Relaxed structures: Pnma Sr3GeO(100) on F-43m InAs(110)

1 cell of Sr3GeO(100) on 3 of InAs(110), with [001] along [1-1-2]; the film is strained by +4.7% and +4.6% in the plane and −2.3% along its normal. The learned potential PET-MAD placed the film on the substrate, for up to three pairs of terminations. DFT then relaxed up to 6 Å on each side of the interface, with the rest of the substrate held and the rest of the film rigid, and the same atoms of each slab alone.

The interface (33 As, 14 Ge, 33 In, 14 O and 42 Sr atoms), relaxed in r2SCAN+rVV10:
136
Lattice="4.3047 6.0877 0 -8.6093 6.0877 0 0 0 60.48" pbc="T T F"
As -2.147 1.722 6.915
As -6.452 7.81 6.915
As -2.147 7.81 6.915
In 0.003 0.433 7.647
In -4.302 6.521 7.647
In 0.003 6.521 7.647
In -2.143 3.034 9.226
In -6.447 9.122 9.226
In -2.143 9.122 9.226
As -4.296 4.554 9.349
As 0.009 4.554 9.349
As -4.296 10.642 9.349
As -2.148 1.553 11.442
As -6.453 7.641 11.442
As -2.148 7.641 11.442
In 0.003 0.021 11.501
In -4.301 6.109 11.501
In 0.003 6.109 11.501
In -2.152 3.044 13.618
In 2.152 3.044 13.618
As -4.305 4.566 13.618
As 0 4.566 13.618
In -2.152 9.132 13.618
As -4.305 10.653 13.618
In 0 0 15.771
As -2.152 1.522 15.771
In -4.305 6.088 15.771
In 0 6.088 15.771
As -6.457 7.61 15.771
As -2.152 7.61 15.771
In -2.152 3.044 17.923
In 2.152 3.044 17.923
As -4.305 4.566 17.923
As 0 4.566 17.923
In -2.152 9.132 17.923
As -4.305 10.653 17.923
In 0 0 20.075
As -2.152 1.522 20.075
In -4.305 6.088 20.075
In 0 6.088 20.075
As -6.457 7.61 20.075
As -2.152 7.61 20.075
In -2.152 3.044 22.228
In 2.152 3.044 22.228
As -4.305 4.566 22.228
As 0 4.566 22.228
In -2.152 9.132 22.228
As -4.305 10.653 22.228
In -0.045 6.109 24.32
As 2.132 7.561 24.326
In -8.576 6.07 24.389
As -6.438 7.606 24.396
As -2.179 7.594 24.366
In -4.314 6.023 24.485
As -0.099 4.424 26.338
In -2.3 2.922 26.493
In -6.367 9.214 26.493
In -2.218 9.166 26.458
As -4.274 10.77 26.568
As -4.352 4.636 26.84
In -0.323 5.956 28.436
As 2.227 7.079 28.419
As -2.252 7.814 28.769
As -6.443 8.276 28.937
In -4.505 6.417 29.177
Sr -3.774 11.495 29.454
In -0.333 2.851 29.652
Sr -3.924 3.029 29.902
Sr 1.715 6.087 31.474
O -4.696 10.577 31.576
Ge -4.94 5.539 31.706
O -0.346 7.548 31.762
Sr -2.58 8.934 31.802
Sr -6.102 8.666 32.128
Ge -0.822 2.697 32.172
Sr -1.714 5.697 32.716
Sr -8.14 5.825 33.382
Sr -3.721 2.742 33.528
Sr -4.802 5.979 34.905
O -6.799 7.625 34.949
Sr -0.01 3.378 35.021
O -2.458 4.663 34.967
Ge 1.851 6.151 35.051
Ge -2.394 9.273 35.052
Sr -1.52 6.505 36.446
Sr -5.298 9.179 36.448
Sr -3.147 3.093 36.789
Sr -7.973 6.505 36.792
Sr 1.605 5.802 38.33
Ge -4.586 6.162 38.272
Ge -0.299 3.109 38.437
O -0.29 7.679 38.358
Sr -2.185 9.559 38.388
O -4.596 10.728 38.357
Sr -1.736 6.178 39.922
Sr -5.517 8.857 39.924
Sr -3.367 2.766 40.268
Sr -8.199 6.182 40.268
Ge -2.454 9.2 41.748
Sr -0.031 3.473 41.809
O -2.442 4.639 41.834
O -6.745 7.679 41.835
Sr -4.854 5.802 41.861
Ge 1.868 6.164 41.915
Sr -1.52 6.505 43.401
Sr -5.298 9.179 43.403
Sr -3.147 3.093 43.743
Sr -7.973 6.505 43.746
Ge -4.586 6.162 45.226
Sr 1.605 5.802 45.284
O -0.29 7.679 45.312
Sr -2.185 9.559 45.342
O -4.596 10.728 45.311
Ge -0.299 3.109 45.391
Sr -1.736 6.178 46.876
Sr -5.517 8.857 46.878
Sr -3.367 2.766 47.222
Sr -8.199 6.182 47.223
Ge -2.407 9.254 48.649
Sr -0.081 3.408 48.774
O -2.458 4.631 48.778
Sr -4.851 5.796 48.766
Ge 1.888 6.191 48.802
O -6.741 7.657 48.777
Sr -1.449 6.559 50.177
Sr -5.262 9.255 50.178
Sr -3.148 3.27 50.947
Sr -7.796 6.555 50.948
Sr 1.737 5.987 51.997
Ge -4.473 6.326 52.07
Ge -0.096 3.39 52.155
O -0.449 7.563 52.168
Sr -2.245 9.483 52.193
O -4.64 10.53 52.168
Sr -1.622 5.914 53.528
Sr -5.813 8.883 53.527

The strained slab of Pnma Sr3GeO(100) alone (14 Ge, 14 O and 42 Sr atoms), relaxed in r2SCAN+rVV10:
70
Lattice="4.3047 6.0877 0 -8.6093 6.0877 0 0 0 38.4" pbc="T T F"
Sr -3.34 3.209 7.493
Sr -7.735 6.316 7.493
Ge -4.863 5.717 8.911
Sr 1.645 5.791 8.883
O -0.208 7.648 8.864
O -4.594 10.749 8.864
Ge -0.514 2.736 8.973
Sr -2.423 9.169 9.011
Sr -1.765 5.83 10.09
Sr -5.789 8.677 10.09
Sr -3.561 2.589 10.847
Sr -8.246 5.902 10.847
Ge -2.517 9.033 12.233
Sr -0.122 3.289 12.263
O -2.49 4.484 12.254
Sr -4.854 5.731 12.264
Ge 1.756 5.945 12.338
O -6.815 7.542 12.255
Sr -1.586 6.343 13.811
Sr -5.364 9.017 13.813
Sr -3.212 2.931 14.153
Sr -8.039 6.343 14.156
Ge -4.652 6 15.636
Sr 1.539 5.64 15.694
O -0.355 7.517 15.722
O -4.662 10.566 15.721
Ge -0.364 2.947 15.801
Sr -2.25 9.397 15.752
Sr -1.802 6.016 17.287
Sr -5.583 8.695 17.288
Sr -3.432 2.604 17.632
Sr -8.264 6.02 17.633
Ge -2.519 9.038 19.112
Sr -0.097 3.311 19.174
O -2.507 4.477 19.198
Sr -4.919 5.64 19.225
O -6.81 7.517 19.199
Ge 1.802 6.002 19.279
Sr -1.586 6.343 20.765
Sr -5.364 9.017 20.767
Sr -3.212 2.931 21.108
Sr -8.039 6.343 21.11
Sr 1.539 5.64 22.649
Ge -4.652 6 22.59
O -0.355 7.517 22.676
Sr -2.25 9.397 22.706
O -4.662 10.566 22.676
Ge -0.364 2.947 22.755
Sr -1.802 6.016 24.241
Sr -5.583 8.695 24.242
Sr -3.432 2.604 24.587
Sr -8.264 6.02 24.587
Ge -2.473 9.091 26.013
Sr -0.147 3.245 26.139
O -2.524 4.469 26.143
Sr -4.917 5.634 26.13
O -6.807 7.495 26.141
Ge 1.823 6.029 26.167
Sr -1.515 6.397 27.541
Sr -5.328 9.093 27.543
Sr -3.214 3.108 28.311
Sr -7.861 6.393 28.312
Sr 1.671 5.825 29.361
Ge -4.539 6.164 29.434
Ge -0.162 3.228 29.519
O -0.515 7.401 29.532
O -4.705 10.368 29.533
Sr -2.311 9.32 29.558
Sr -1.687 5.752 30.892
Sr -5.878 8.721 30.892

The interface (33 As, 14 Ge, 33 In, 14 O and 42 Sr atoms), relaxed in r2SCAN+rVV10:
136
Lattice="4.3047 6.0877 0 -8.6093 6.0877 0 0 0 60.48" pbc="T T F"
As -2.147 1.722 6.882
As -6.452 7.81 6.882
As -2.147 7.81 6.882
In 0.003 0.433 7.614
In -4.302 6.521 7.614
In 0.003 6.521 7.614
In -2.143 3.034 9.193
In -6.447 9.122 9.193
In -2.143 9.122 9.193
As -4.296 4.554 9.316
As 0.009 4.554 9.316
As -4.296 10.642 9.316
As -2.148 1.553 11.409
As -6.453 7.641 11.409
As -2.148 7.641 11.409
In 0.003 0.021 11.468
In -4.301 6.109 11.468
In 0.003 6.109 11.468
In -2.152 3.044 13.585
In 2.152 3.044 13.585
As -4.305 4.566 13.585
As 0 4.566 13.585
In -2.152 9.132 13.585
As -4.305 10.653 13.585
In 0 0 15.737
As -2.152 1.522 15.737
In -4.305 6.088 15.737
In 0 6.088 15.737
As -6.457 7.61 15.737
As -2.152 7.61 15.737
In -2.152 3.044 17.89
In 2.152 3.044 17.89
As -4.305 4.566 17.89
As 0 4.566 17.89
In -2.152 9.132 17.89
As -4.305 10.653 17.89
In 0 0 20.042
As -2.152 1.522 20.042
In -4.305 6.088 20.042
In 0 6.088 20.042
As -6.457 7.61 20.042
As -2.152 7.61 20.042
In -2.152 3.044 22.194
In 2.152 3.044 22.194
As -4.305 4.566 22.194
As 0 4.566 22.194
In -2.152 9.132 22.194
As -4.305 10.653 22.194
In 0.008 6.06 24.342
As -2.172 7.535 24.272
As -6.438 7.604 24.297
As -2.154 1.54 24.379
In -4.333 6.019 24.415
In -8.591 6.092 24.356
In -2.297 9.135 26.309
In -6.276 9.203 26.348
As 0.006 4.466 26.516
In -2.282 3.039 26.574
As -4.273 10.885 26.599
As -4.434 4.604 26.661
In 0.142 6.73 27.816
As -2.196 7.58 28.55
As -5.942 8.31 28.747
As -2.152 1.711 28.999
In -4.488 6.103 29
Sr -3.231 10.311 29.452
In 0.424 1.51 29.734
Sr -1.59 4.648 29.989
Sr 2.034 4.868 31.041
Ge -4.526 5.054 31.505
O -0.233 6.119 31.497
O -4.28 9.708 31.541
Sr -2.433 7.785 31.697
Ge -0.084 2.261 32.075
Sr 0.978 8.124 32.507
Sr -3.236 11.306 32.965
Sr -5.565 8.299 33.183
Sr -0.827 4.989 33.497
Ge 2.101 4.945 34.944
Sr -4.26 5.178 34.864
O -6.622 6.475 34.945
Ge -2.316 7.918 34.896
O -2.3 3.421 34.964
Sr -0.438 1.589 35.072
Sr 0.547 8.015 36.444
Sr -3.23 10.689 36.443
Sr -1.082 4.602 36.788
Sr -5.909 8.013 36.785
Ge -4.469 4.944 38.268
Sr 2.254 5.305 38.326
Ge -0.147 1.91 38.433
O -0.155 6.466 38.353
Sr -2.566 7.635 38.384
O -4.461 9.515 38.354
Sr 0.767 8.338 39.92
Sr -3.014 11.016 39.918
Sr -0.856 4.924 40.264
Sr -5.689 8.34 40.264
Ge -2.297 7.995 41.744
Sr -0.414 1.546 41.805
O -2.311 3.427 41.831
O -6.613 6.468 41.83
Ge 1.991 4.942 41.911
Sr -4.202 5.305 41.857
Sr 0.547 8.015 43.399
Sr -3.23 10.689 43.397
Sr -1.082 4.602 43.742
Sr -5.909 8.013 43.739
Ge -4.469 4.944 45.222
Sr 2.254 5.305 45.28
O -0.155 6.466 45.307
Sr -2.566 7.635 45.338
O -4.461 9.515 45.308
Ge -0.147 1.91 45.387
Sr 0.767 8.338 46.874
Sr -3.014 11.016 46.873
Sr -0.856 4.924 47.219
Sr -5.689 8.34 47.218
Sr -0.444 1.573 48.747
O -2.305 3.445 48.743
Ge -2.378 8.068 48.718
Ge 1.962 4.961 48.847
Sr -4.157 5.297 48.789
O -6.602 6.466 48.752
Sr 0.545 7.987 50.233
Sr -5.856 8.231 50.402
Sr -3.075 10.957 50.592
Sr -1.098 4.635 50.964
Ge -0.165 1.724 52.145
Ge -4.39 4.891 52.126
Sr 2.231 5.154 52.245
O 0.128 6.687 52.235
Sr -2.598 7.759 52.209
O -4.744 8.998 52.364
Sr -3.104 2.345 53.533
Sr -6.009 7.321 53.602

The strained slab of Pnma Sr3GeO(100) alone (14 Ge, 14 O and 42 Sr atoms), relaxed in r2SCAN+rVV10:
70
Lattice="4.3047 6.0877 0 -8.6093 6.0877 0 0 0 38.4" pbc="T T F"
Sr -7.21 5.616 7.412
Sr -1.496 4.508 7.492
O -4.172 10.027 8.671
Sr 2.27 5.178 8.832
O -0.425 6.267 8.794
Sr -2.523 7.816 8.784
Ge -0.193 1.954 8.928
Ge -4.419 5.125 8.91
Sr 0.797 8.294 10.073
Sr -5.815 8.089 10.437
Sr -3.087 10.822 10.615
Sr -0.88 4.983 10.788
Sr -0.439 1.576 12.232
Ge -2.283 7.984 12.166
O -2.315 3.416 12.282
Ge 2.073 4.889 12.265
Sr -4.186 5.281 12.277
O -6.618 6.49 12.27
Sr 0.549 8.028 13.813
Sr -3.229 10.702 13.811
Sr -1.08 4.615 14.156
Sr -5.907 8.027 14.154
Ge -4.468 4.957 15.637
Sr 2.256 5.318 15.695
O -0.153 6.48 15.722
O -4.459 9.529 15.722
Ge -0.146 1.923 15.801
Sr -2.564 7.648 15.752
Sr 0.768 8.351 17.288
Sr -3.013 11.029 17.287
Sr -0.855 4.938 17.633
Sr -5.687 8.354 17.633
Ge -2.295 8.008 19.113
Sr -0.413 1.56 19.174
O -2.309 3.441 19.199
Sr -4.2 5.318 19.226
O -6.612 6.481 19.198
Ge 1.992 4.956 19.279
Sr 0.549 8.028 20.767
Sr -3.229 10.702 20.765
Sr -1.08 4.615 21.11
Sr -5.907 8.027 21.108
Ge -4.468 4.957 22.591
Sr 2.256 5.318 22.649
O -0.153 6.48 22.676
Sr -2.564 7.648 22.707
O -4.459 9.529 22.677
Ge -0.146 1.923 22.755
Sr 0.768 8.351 24.243
Sr -3.013 11.029 24.241
Sr -0.855 4.938 24.587
Sr -5.687 8.354 24.587
Sr -0.442 1.587 26.115
O -2.303 3.459 26.112
O -6.6 6.48 26.12
Ge -2.376 8.081 26.087
Ge 1.964 4.975 26.216
Sr -4.155 5.31 26.157
Sr 0.546 8.001 27.601
Sr -5.854 8.244 27.77
Sr -3.073 10.97 27.96
Sr -1.096 4.649 28.332
Ge -0.164 1.737 29.514
Ge -4.388 4.904 29.495
Sr 2.233 5.168 29.614
O 0.13 6.7 29.604
Sr -2.596 7.772 29.577
O -4.742 9.012 29.732
Sr -3.102 2.359 30.901
Sr -6.007 7.335 30.971
